Relaxed surfaces of Sc7In3S12 (P-1)

Miller indices refer to the conventional cell with roughly a = 6.4 Å, b = 6.4 Å, c = 13.8 Å, alpha = 94.4°, beta = 94.4°, gamma = 120.0°. A slab's termination, or an adsorbate's site, needn't be the most stable one. Unless it was free, the lattice is the bulk crystal's, which may come from another functional.

A (011) slab (15 In, 60 S and 35 Sc atoms), relaxed in r2SCAN+rVV10 with the first 38 atoms held:
110
Lattice="6.4029 0 0 -2.1529 15.5025 0 0 0 41.8137" pbc="T T F"
S 1.132 6.612 16.772
S 2.172 10.155 16.891
S 3.222 13.6 17.183
Sc 5.352 5.343 17.46
In 4.3 0.633 17.895
Sc 1.082 12.331 17.857
S 3.201 4.053 18.177
S 4.25 7.473 18.35
S -1.026 11.083 18.597
S 0.023 14.502 18.77
In 1.076 2.42 19.052
Sc 2.142 6.225 19.09
Sc 4.275 13.213 19.487
S 0.001 4.956 19.764
S 1.051 8.4 20.056
S 2.092 11.944 20.175
S 3.201 15.362 20.418
Sc 5.345 7.108 20.701
In 4.291 2.852 20.907
Sc 0.013 10.603 20.907
Sc 1.083 14.098 21.112
S 3.227 5.845 21.396
S 4.336 9.263 21.638
S -1.026 12.806 21.758
S 2.177 0.748 22.05
Sc 2.153 7.994 22.326
Sc 4.286 14.981 22.724
In 1.102 3.284 22.762
S 0.003 6.704 23.043
S 1.051 10.124 23.216
S 2.179 13.733 23.464
S 5.38 1.65 23.637
In 4.281 5.07 23.918
Sc -1.056 8.876 23.956
Sc 3.23 0.361 24.354
S 3.206 7.607 24.63
S 4.256 11.051 24.923
S -1.106 14.595 25.042
S 3.1 8.23 7.39
In 2.253 10.711 7.982
Sc 1.086 7.26 8.357
S 5.523 5.848 8.799
S 0.019 9.318 9.076
Sc 4.307 7.904 9.604
S 0.916 3.097 10.291
S 2.145 6.685 10.485
S 3.219 10.067 10.687
Sc 0.025 5.321 11.115
Sc 5.348 1.987 11.215
In 2.219 12.591 11.297
Sc 1.08 8.838 11.41
S 3.324 0.647 11.471
S 4.301 4.063 11.931
S -1.037 7.537 11.982
S 0.032 10.995 12.325
Sc 2.149 2.692 12.481
Sc 4.286 9.632 12.975
In -1.075 13.526 13.005
S 0.015 1.418 13.333
S 1.055 4.828 13.474
S 2.166 8.432 13.737
S 3.224 11.823 13.906
In 2.003 15.335 13.92
Sc 5.342 3.627 14.27
Sc 1.065 10.556 14.637
S 3.2 2.325 14.843
S 4.249 5.768 15.191
S -1.11 9.288 15.311
S -0.019 12.711 15.551
Sc 2.134 4.44 15.798
In 1.096 0.012 16.128
Sc 3.204 7.94 16.052
Sc 4.281 11.431 16.252
S 0.017 3.202 16.532
S 2.162 2.502 25.281
Sc 2.147 9.775 25.562
In 1.082 5.692 25.686
Sc 3.225 13.266 25.762
Sc 0.044 1.264 26.015
S 0.045 8.496 26.263
S 1.136 11.918 26.503
S 2.179 15.439 26.622
S 5.381 3.379 26.971
Sc -1.04 10.65 27.177
Sc 3.24 2.077 27.544
In 4.425 5.871 27.894
S 3.205 9.383 27.908
S 4.262 12.774 28.076
S 1.124 0.876 28.34
S 2.164 4.286 28.48
In 1.101 7.68 28.809
Sc 2.142 11.575 28.838
Sc 0.029 3.012 29.333
S -0.007 10.211 29.488
S 1.062 13.67 29.832
S 4.28 1.641 29.883
S 5.257 5.057 30.343
Sc -1.055 12.368 30.404
In 4.209 8.615 30.517
Sc 3.233 3.717 30.599
Sc 2.153 0.383 30.698
S 3.209 11.139 31.126
S 4.283 14.522 31.329
S 1.262 2.606 31.523
Sc 2.121 13.303 32.21
S 0.006 11.888 32.737
S 0.905 15.358 33.015
Sc -1.061 13.947 33.457
In 4.175 10.495 33.831
S 3.328 12.976 34.424
